Relaxed structures: amorphous As21Ge21Se30Te28

A learned potential made each cell by melting and quenching, and DFT then relaxed it at 0 K.

A cell of the glass, with its volume free (As20Ge20Se29Te27), relaxed in r2SCAN+rVV10:
96
Lattice="14.4569 0 0 0 14.4569 0 0 0 14.4569" pbc="T T T"
Se 4.722 1.912 0.163
Se 2.522 8.734 0.533
Se 11.814 2.687 0.694
Te 2.435 12.808 0.685
As 13.801 10.223 0.76
Ge 11.708 11.507 0.759
Te 9.62 9.965 0.852
Se 0.049 5.498 1.196
Se 5.829 10.452 1.22
Se 8.53 1.382 1.262
As 8.704 13.389 1.328
Te 3.966 5.039 1.462
Ge 3.522 10.627 1.568
Te 10.699 6.244 1.663
Se 7.439 7.466 1.65
Ge 3.645 7.509 2.243
Te 11.215 13.503 2.329
Ge 4.565 1.296 2.414
Ge 8.172 5.204 2.472
Te 1.994 1.659 2.76
As 12.891 5.445 2.946
As 12.584 2.968 2.965
As 5.814 8.6 2.958
Ge 10.485 8.63 3.038
Te 13.226 9.036 2.976
Se 5.016 13.497 3.095
Te 0.803 12.129 3.745
Se 5.92 2.605 3.885
Se 10.476 3.245 4.089
As 3.122 10.613 4.081
Te 2.319 8.185 4.455
As 1.685 0.072 4.752
Se 8.573 0.151 4.782
Se 7.255 11.12 4.803
Te 5.459 6.221 4.991
As 10.966 11.547 5.146
Te 8.07 5.43 5.219
As 4.013 13.793 5.234
Ge 8.304 8.882 5.473
Ge 10.386 1.43 5.647
Se 12.639 0.623 5.747
Ge 4.753 1.665 5.744
Ge 8.798 12.496 5.852
Te 12.555 6.224 6.235
Te 2.975 3.43 6.299
Te 0.34 11.744 6.507
Ge 12.443 12.856 6.63
Te 10.685 9.625 6.93
As 5.184 8.055 6.979
Te 0.567 5.852 7.385
Se 9.326 2.187 7.602
Se 6.024 1.209 7.719
Se 7.354 8.347 7.751
As 1.899 1.869 8.134
As 10.652 6.198 8.073
Se 8.323 12.706 8.205
Se 2.274 9.522 8.287
Ge 10.672 3.806 8.707
Te 4.333 6.166 8.663
As 0.259 8.132 8.727
Ge 10.155 11.379 8.867
Se 12.897 2.951 8.959
Ge 4.061 1.011 9.057
As 12.019 12.968 9.083
Se 4.07 13.204 9.83
Te 13.687 11.1 9.878
As 2.099 3.561 9.986
Se 11.893 6.793 10.001
Ge 3.22 8.131 9.968
Se 0.672 14.387 10.338
Se 9.614 3.701 10.804
Se 4.138 2.548 10.894
Se 1.133 7.491 10.906
Se 9.815 10.249 10.928
Se 8.287 7.297 10.994
Ge 0.56 2.116 11.292
As 12.62 2.593 11.282
Te 6.608 5.487 11.356
Te 4.818 9.238 11.641
As 2.588 13.815 11.667
Ge 10.31 5.932 11.85
Ge 12.022 10.618 11.83
Te 9.554 0.277 11.949
As 6.977 0.782 11.874
Se 13.241 4.757 12.221
Te 1.586 11.635 12.771
As 5.289 7.103 13.053
Se 12.011 12.661 13.097
Te 6.34 13.066 13.203
Te 3.168 5.533 13.309
Te 12.834 8.636 13.309
As 8.997 12.633 13.392
Te 1.194 1.949 13.788
Te 7.723 4.556 13.903
Ge 7.057 2.018 13.989
Ge 13.765 3.698 14.272

A cell of the glass, with its volume free (As22Ge22Se31Te29), relaxed in r2SCAN+rVV10:
104
Lattice="14.7867 0 0 0 14.7867 0 0 0 14.7867" pbc="T T T"
Te 0.47 5.732 0.42
Te 13.744 0.924 0.482
Ge 7.314 12.057 0.492
As 0.532 12.046 0.606
Te 5.614 10.122 0.667
As 13.11 13.17 0.772
Ge 9.283 9.127 1.096
As 6.554 6.314 1.312
Te 14.037 9.885 1.417
Te 6.385 14.325 1.367
Se 9.364 11.488 1.544
Se 4.156 6.552 1.708
Te 2.197 1.732 2.145
As 7.135 8.595 2.144
Se 9.5 5.24 2.481
Te 9.925 1.597 2.569
Se 11.018 8.402 2.571
Te 4.491 13.056 2.955
Se 6.155 3.418 3.257
Te 13.147 13.325 3.377
Te 2.053 3.964 3.696
Ge 8.503 3.479 3.786
Te 13.003 4.855 3.832
As 13.346 10.731 3.821
Ge 3.636 0.525 3.932
As 9.543 7.126 3.992
As 4.063 6.928 4.148
Te 12.07 2.234 4.16
Se 4.193 9.359 4.182
Te 0.676 7.417 4.489
Ge 5.447 1.883 4.937
Te 8.277 10.311 5.043
Se 0.621 11.226 5.022
Se 6.312 6.684 5.171
As 7.389 0.443 5.456
Te 11.508 6.375 5.59
Ge 6.092 9.025 5.594
As 0.371 3.413 5.733
Te 2.116 14.394 5.821
As 1.343 9.283 6.226
Te 10.304 13.493 6.153
Te 9.158 3.889 6.297
Ge 0.812 5.766 6.568
Se 4.861 3.475 6.658
Se 12.181 9.968 6.973
Ge 8.332 12.038 7.034
Te 6.141 13.488 6.964
As 1.835 1.756 7.251
As 12.01 1.672 7.406
As 7.795 1.908 7.393
Te 3.154 6.28 7.641
Ge 14.14 8.813 7.686
Se 5.151 9.789 7.657
Te 13.473 14.25 7.655
As 10.278 8.669 7.774
Ge 9.776 0.551 8.028
Se 13.861 6.436 8.06
As 4.088 1.906 8.33
Se 7.622 6.763 8.468
Te 13.555 3.142 8.829
Ge 9.284 10.697 8.918
As 0.42 0.765 9.076
Te 1.235 12.817 9.147
Ge 6.339 8.584 9.306
Se 3.698 13.449 9.327
Te 10.251 4.288 9.648
As 2.041 9.914 9.788
Se 8.562 14.225 9.819
Ge 2.654 7.505 9.922
Se 11.103 7.885 9.93
Se 14.442 9.704 9.904
Se 3.493 3.486 10.048
Se 11.261 11.556 9.971
Ge 9.131 6.535 10.335
Se 7.702 10.028 10.592
Se 4.842 7.726 10.935
Ge 10.436 13.496 11.053
Te 8.62 2.754 11.219
Te 12.381 0.423 11.261
Se 1.484 5.952 11.289
Ge 3.79 13.842 11.67
Se 5.516 0.657 12.044
Ge 3.624 2.151 12.084
Ge 2.265 10.529 12.224
Te 1.759 0.377 12.606
Se 12.339 4.965 12.7
Se 4.289 11.739 12.683
Ge 8.589 6.502 12.847
Te 0.149 11.979 12.799
As 5.874 4.485 12.881
Se 13.558 8.254 12.963
Se 7.74 12.439 12.961
Ge 0.929 7.261 13.19
As 10.072 12.745 13.348
Ge 9.135 4.089 13.376
Te 10.041 8.599 13.436
Ge 11.738 1.274 13.64
As 6.24 6.847 13.667
Se 3.754 3.83 13.791
Se 2.601 8.813 13.84
Se 9.747 0.149 14.3
As 11.295 3.601 14.402
Se 7.212 3.301 14.539
As 12.775 6.539 14.474

A cell of the glass, with its volume free (As20Ge20Se29Te27), relaxed in r2SCAN+rVV10:
96
Lattice="14.415 0 0 0 14.415 0 0 0 14.415" pbc="T T T"
As 12.179 14.004 0.009
Te 6.394 2.417 0.083
Te 9.715 4.62 0.208
As 1.206 7.284 0.264
Te 13.339 10.347 0.503
Te 0.867 1.743 0.667
Se 2.081 5.086 0.722
As 5.995 5.573 0.664
Te 5.143 8.156 1.079
As 4.626 11.165 1.387
Se 7.393 13.791 1.385
Se 12.663 5.61 1.71
Ge 9.372 12.523 1.848
Te 0.542 12.351 1.941
Te 8.809 2.905 2.24
As 11.786 13.071 2.276
Te 2.548 0.215 2.382
Ge 0.049 6.999 2.493
As 4.815 5.217 2.814
Te 2.601 10.594 2.805
Ge 6.329 12.193 2.869
Se 7.791 7.698 3.134
As 11.536 0.949 3.202
Se 11.109 9.067 3.171
Se 8.402 11.028 3.409
Te 5.194 2.756 3.703
Te 13.503 8.929 4.012
Ge 6.826 5.775 4.091
As 1.485 5.769 4.168
Te 2.606 2.132 4.388
Ge 9.709 7.633 4.511
Se 9.668 0.309 4.579
As 8.536 4.063 4.59
As 13.505 0.83 4.738
Se 10.526 5.39 4.697
Te 5.797 13.719 4.962
Se 13.888 5.183 5.346
Se 2.14 7.837 5.28
Se 5.514 9.739 5.281
Te 13.21 12.916 5.774
Se 5.915 6.094 6.296
Ge 4.827 11.775 6.328
Ge 10.855 13.749 6.405
As 12.719 2.328 6.632
Te 2.25 11.932 6.643
Se 9.097 8.463 6.697
Ge 6.725 8.251 6.773
Ge 14.013 6.512 7.335
Se 12.553 8.415 7.296
Se 9.567 11.963 7.278
As 1.927 7.283 7.6
Te 2.839 4.838 7.743
As 0.424 1.612 7.829
Se 11.117 1.109 7.947
Te 6.916 1.519 7.854
Se 9.434 4.587 8.096
Te 5.487 11.993 8.889
Ge 0.792 3.777 9.001
Se 13.246 5.116 9.065
Se 6.203 8.64 9.067
Ge 2.903 12.802 9.104
Se 13.106 11.544 9.179
As 7.473 13.787 9.307
Ge 7.857 3.395 9.429
As 9.687 6.581 9.353
Ge 10.754 11.832 9.356
Ge 12.454 9.272 9.54
Te 3.508 0.897 9.667
Se 13.874 0.611 9.777
Se 6.066 4.843 9.997
Ge 7.356 6.835 10.153
Se 10.211 9.728 10.335
Se 10.438 13.772 10.7
Ge 1.353 1.166 11.125
Te 1.983 11.371 11.142
Se 13.766 8.203 11.188
Se 8.982 2.58 11.364
As 1.41 3.615 11.424
Te 10.744 5.516 11.591
Te 3.56 6.899 11.814
Te 6.527 14.056 11.775
Se 5.641 10.638 12.283
Se 7.593 7.554 12.415
Ge 8.952 13.46 12.581
As 11.93 7.625 12.674
Te 4.223 2.715 12.778
Te 13.586 3.665 12.796
As 7.776 4.046 12.921
Ge 5.385 8.399 12.929
As 3.695 11.859 13.019
As 12.091 11.834 13.148
Te 1.071 14.058 13.223
Ge 4.005 5.133 13.698
Te 9.568 11.172 13.82
Se 10.074 0.679 13.921
Ge 13.527 6.112 13.937

A cell of the glass, with its volume free (As22Ge22Se31Te29), relaxed in r2SCAN+rVV10:
104
Lattice="14.8855 0 0 0 14.8855 0 0 0 14.8855" pbc="T T T"
Se 10.86 8.247 0.016
As 3.288 4.292 0.175
Se 4.217 11.441 0.224
As 13.365 0.908 0.266
Ge 6.606 11.425 0.301
Ge 9.72 10.412 0.384
Te 6.707 14.033 0.377
Ge 9.226 14.709 0.423
As 11.794 2.798 0.716
As 0.584 1.914 1.191
As 1.594 5.638 1.401
Ge 6.483 8.049 1.461
Se 3.709 0.837 1.718
As 4.794 3.011 1.687
Se 4.135 7.931 1.866
As 9.55 5.558 2.022
Se 13.251 14.109 1.995
Se 7.151 5.942 2.365
Te 14.715 4.052 2.526
Te 7.487 10.231 2.53
Se 9.625 0.05 2.741
Ge 10.875 2.091 2.87
Te 11.499 10.888 3.156
As 10.151 7.592 3.342
Se 3.752 4.163 3.48
Se 12.52 7.278 3.569
As 4.911 12.679 3.616
Se 9.431 3.827 3.728
As 14.371 0.315 3.808
Ge 4.359 0.183 3.89
Se 2.705 11.841 3.937
Se 6.356 1.28 4.616
As 13.113 9.403 4.62
Te 12.421 1.802 4.918
As 5.59 4.498 5.034
Te 10.366 12.54 5.048
Te 14.115 13.093 5.444
Se 4.62 6.732 5.48
Te 2.596 0.673 5.709
Te 9.331 6.795 5.71
Se 6.042 12.455 5.739
Ge 1.805 13.076 5.765
Te 0.954 5.248 6.123
Te 8.04 9.183 6.153
Ge 6.461 14.685 6.484
Ge 10.092 10.692 6.848
As 12.047 9.19 6.853
Se 4.502 3.479 6.984
Ge 3.359 5.533 7.095
Te 8.381 3.784 7.204
Te 0.319 8.241 7.373
Te 8.851 14.696 7.426
As 12.014 4.576 7.494
Te 4.095 10.024 7.509
Se 0.037 1.819 7.908
Te 13.935 10.718 7.888
Ge 14.39 4.127 8.035
Te 2.61 12.242 8.134
Ge 6.372 7.597 8.324
Se 5.242 0.358 8.474
Se 12.941 13.805 8.849
Te 11.005 2.601 8.891
Se 11.779 6.519 8.881
Ge 2.42 8.618 8.906
As 9.68 11.959 8.927
As 7.276 11.377 9.214
Te 7.946 5.454 9.34
As 6.408 3.168 9.448
Ge 13.182 1.256 9.466
Te 3.783 6.434 9.502
Ge 7.331 14.84 9.645
Se 0.206 4.912 10.167
Te 7.386 9.036 10.366
Se 2.007 14.869 10.489
Te 10.951 10.422 10.625
Ge 13.143 6.123 10.79
Ge 12.208 12.705 10.848
Se 7.936 1.905 10.865
Se 2.172 9.781 10.968
As 7.2 12.896 11.234
Te 4.262 3.246 11.271
Se 4.811 12.529 11.28
Se 13.65 8.335 11.594
Se 10.598 14.184 11.849
Te 13.68 1.581 12.006
Ge 0.343 14.399 12.149
Se 14.111 12.291 12.182
Ge 3.607 14.4 12.202
Ge 1.022 8.235 12.372
Te 11.597 5.08 12.631
Se 1.991 6.094 12.593
As 10.313 7.386 12.7
Se 4.94 1.398 12.867
Se 4.764 8.326 12.87
Te 8.014 6.142 13.05
As 7.98 10.421 13.414
Ge 6.891 8.3 13.926
As 1.496 2.955 13.981
Te 1.889 13.858 14.139
Te 9.636 2.146 14.236
As 0.345 5.178 14.173
Te 10.903 13.017 14.155
Se 1.231 9.297 14.52
Ge 3.608 9.15 14.761

A cell of the glass, with its volume free (As20Ge20Se29Te27), relaxed in r2SCAN+rVV10:
96
Lattice="14.3276 0 0 0 14.3276 0 0 0 14.3276" pbc="T T T"
Te 5.097 8.651 0.146
Te 13.646 11.893 0.12
Ge 6.127 3.275 0.342
Se 1.956 0.745 0.407
Se 8.223 4.384 0.424
As 0.173 5.487 0.378
As 13.657 7.881 0.458
Se 12.544 1.394 0.874
Se 2.321 6.098 1.236
Te 7.535 10.947 1.19
As 3.865 13.758 1.238
Ge 14.306 14.114 1.255
Te 3.043 11.236 1.898
Ge 9.588 12.38 1.911
As 8.784 7.361 1.996
Se 11.417 4.685 2.166
As 6.486 6.518 2.344
Se 5.903 2.727 2.615
Ge 8.441 3.252 2.645
As 13.599 10.866 2.564
Ge 12.762 2.805 2.746
As 11.157 10.574 2.886
Se 0.795 3.146 3.022
As 8.075 9.417 3.236
Te 8.418 14.288 3.275
As 5.692 8.687 3.356
Se 3.796 0.204 3.538
Se 2.122 8.843 3.703
Te 14.204 13.211 3.819
Ge 2.579 12.574 4.012
Ge 11.708 5.672 4.334
Te 13.933 7.041 4.285
Te 7.484 5.263 4.528
Se 11.768 1.712 4.628
Ge 0.864 4.838 4.721
Te 3.286 5.562 5.245
Te 9.631 6.889 5.317
As 10.722 10.594 5.388
Ge 8.666 13.355 5.648
Ge 0.541 1.428 5.779
Ge 2.93 9.423 5.782
Ge 11.917 3.729 5.877
Te 6.997 11.394 5.921
Te 5.373 8.382 5.991
Se 12.892 9.854 6.189
Se 2.992 11.807 6.21
Se 10.927 12.848 6.22
Te 3.081 1.352 6.738
Se 14.258 3.735 6.739
Se 7.881 0.772 7.069
Ge 3.617 3.822 7.197
Se 5.948 3.635 7.642
Se 1.621 8.507 7.594
Te 10.173 3.427 7.759
Te 13.857 14.151 7.838
Se 12.8 6.514 8.046
As 11.902 8.813 8.168
Te 7.692 7.429 8.26
Te 7.854 11.138 8.534
As 0.975 10.548 8.729
Ge 7.42 13.697 8.935
Ge 6.311 5.393 9.207
Ge 11.062 5.372 9.274
Te 2.542 4.645 9.44
Se 5.11 14.143 9.442
Te 4.168 6.822 9.481
Se 4.564 10.302 9.491
As 12.173 0.796 9.63
Se 13.417 9.605 9.891
As 13.345 2.96 9.97
As 1.299 13.865 10.075
Te 9.484 7.145 10.338
Se 8.796 0.205 10.662
As 2.453 9.844 10.67
Se 2.141 1.694 10.792
Ge 4.875 12.245 10.836
Se 7.421 4.281 10.987
Se 11.567 4.009 11.177
Te 10.051 10.757 11.312
As 5.455 2.838 11.436
Te 13.402 13.586 11.453
As 0.256 2.607 12.06
Te 0.638 5.303 12.109
Te 2.616 12.061 12.175
Ge 8.623 12.732 12.219
Te 6.848 7.974 12.417
Se 6.35 12.061 12.683
As 12.186 7.997 12.768
Se 6.409 1.446 13.157
Te 4.146 4.254 13.289
Se 10.545 6.283 13.279
Ge 2.913 7.233 13.43
Se 1.098 9.074 13.708
As 10.637 9.812 13.68
Ge 8.931 8.004 13.974
Te 9.904 13.944 14.13

A cell of the glass, with its volume free (As22Ge22Se31Te29), relaxed in r2SCAN+rVV10:
104
Lattice="14.7958 0 0 0 14.7958 0 0 0 14.7958" pbc="T T T"
Se 5.175 14.725 0.121
Se 11.35 9.651 0.301
Te 8.135 11.789 0.334
Te 5.558 6.71 0.455
Ge 11.953 7.408 0.842
As 13.612 10.368 0.818
Te 11.183 1.947 1.031
Ge 1.102 3.503 1.045
Se 2.507 5.446 1.096
Te 14.487 7.854 1.063
Ge 6.619 4.451 1.282
Ge 6.436 10.171 1.329
As 7.6 8.006 1.412
Se 13.859 4.456 1.857
Ge 10.269 14.37 1.949
Ge 3.362 10.642 2.23
Se 5.077 2.96 2.267
Te 1.821 12.703 2.491
Se 8.211 0.608 2.558
As 1.92 1.799 2.666
Ge 12.965 2.521 2.883
Se 8.182 4.927 3.032
Se 11.06 6.705 2.953
Se 2.114 8.762 2.968
Ge 3.684 4.721 3.069
As 14.556 0.65 3.201
As 6.932 13.459 3.17
Se 5.406 10.675 3.464
Ge 7.119 7.02 3.622
Se 11.482 13.62 3.798
Se 4.946 14.665 3.784
Te 9.594 10.1 3.964
Te 13.184 10.285 4.106
Se 2.165 3.441 4.431
Ge 12.559 7.746 4.476
Se 14.412 6.235 4.629
Te 4.724 6.567 4.601
Se 11.48 2.927 4.665
Ge 0.882 9.876 4.719
Te 2.002 12.181 5.176
Ge 8.189 8.417 5.39
Ge 10.204 12.298 5.541
Se 7.699 12.95 5.509
Se 14.579 0.555 5.635
As 5.383 3.155 5.876
As 7.752 0.538 6.149
As 5.302 0.628 6.051
Ge 12.707 1.809 6.385
Te 7.915 3.759 6.469
As 11.476 8.405 6.622
Ge 0.033 6.859 6.842
Se 9.522 6.978 6.763
Se 1.34 8.879 6.833
Te 6.357 9.638 6.793
As 1.021 3.2 7.587
Se 13.477 3.569 7.807
Te 10.966 0.59 7.896
Se 1.67 5.542 7.956
Se 12.785 6.981 8.079
Se 4.762 3.332 8.245
Se 9.419 11.113 8.158
As 12.381 13.202 8.463
Ge 7.065 2.799 8.741
Te 7.456 0.197 8.803
As 7.939 9.204 8.945
Te 13.807 10.121 8.898
Se 3.575 10.299 8.949
As 0.63 12.189 8.936
Te 5.787 6.845 9.106
Te 3.434 0.261 9.313
As 10.541 12.328 9.911
Te 1.486 2.174 9.991
As 14.097 13.731 10.313
Ge 4.798 8.871 10.456
Se 8.147 3.832 10.57
Se 11.472 4.85 10.635
As 2.099 11.187 10.637
As 12.037 10.567 10.797
Te 6.77 10.55 10.906
As 13.87 4.675 11.007
Ge 6.619 5.553 11.249
Te 2.818 5.334 11.312
Te 3.132 13.46 11.519
Te 9.68 8.483 11.622
Te 12.164 1.589 11.924
Se 4.818 2.321 11.917
Te 14.082 7.125 11.968
As 13.16 12.281 12.149
Ge 11.507 6.685 12.173
Te 3.205 7.892 12.328
Te 8.051 14.715 12.355
Se 7.82 7.021 12.707
As 4.862 4.543 12.77
As 13.475 3.489 13.176
Te 0.06 10.587 13.188
Ge 6.36 1.418 13.537
As 1.007 2.543 13.54
Ge 6.239 12.911 13.486
Ge 12.54 0.388 14.153
Se 7.722 3.268 14.343
Se 10.923 5.747 14.308
Te 0.317 0.221 14.58
Te 4.266 10.462 14.602
Te 11.19 13.03 14.57
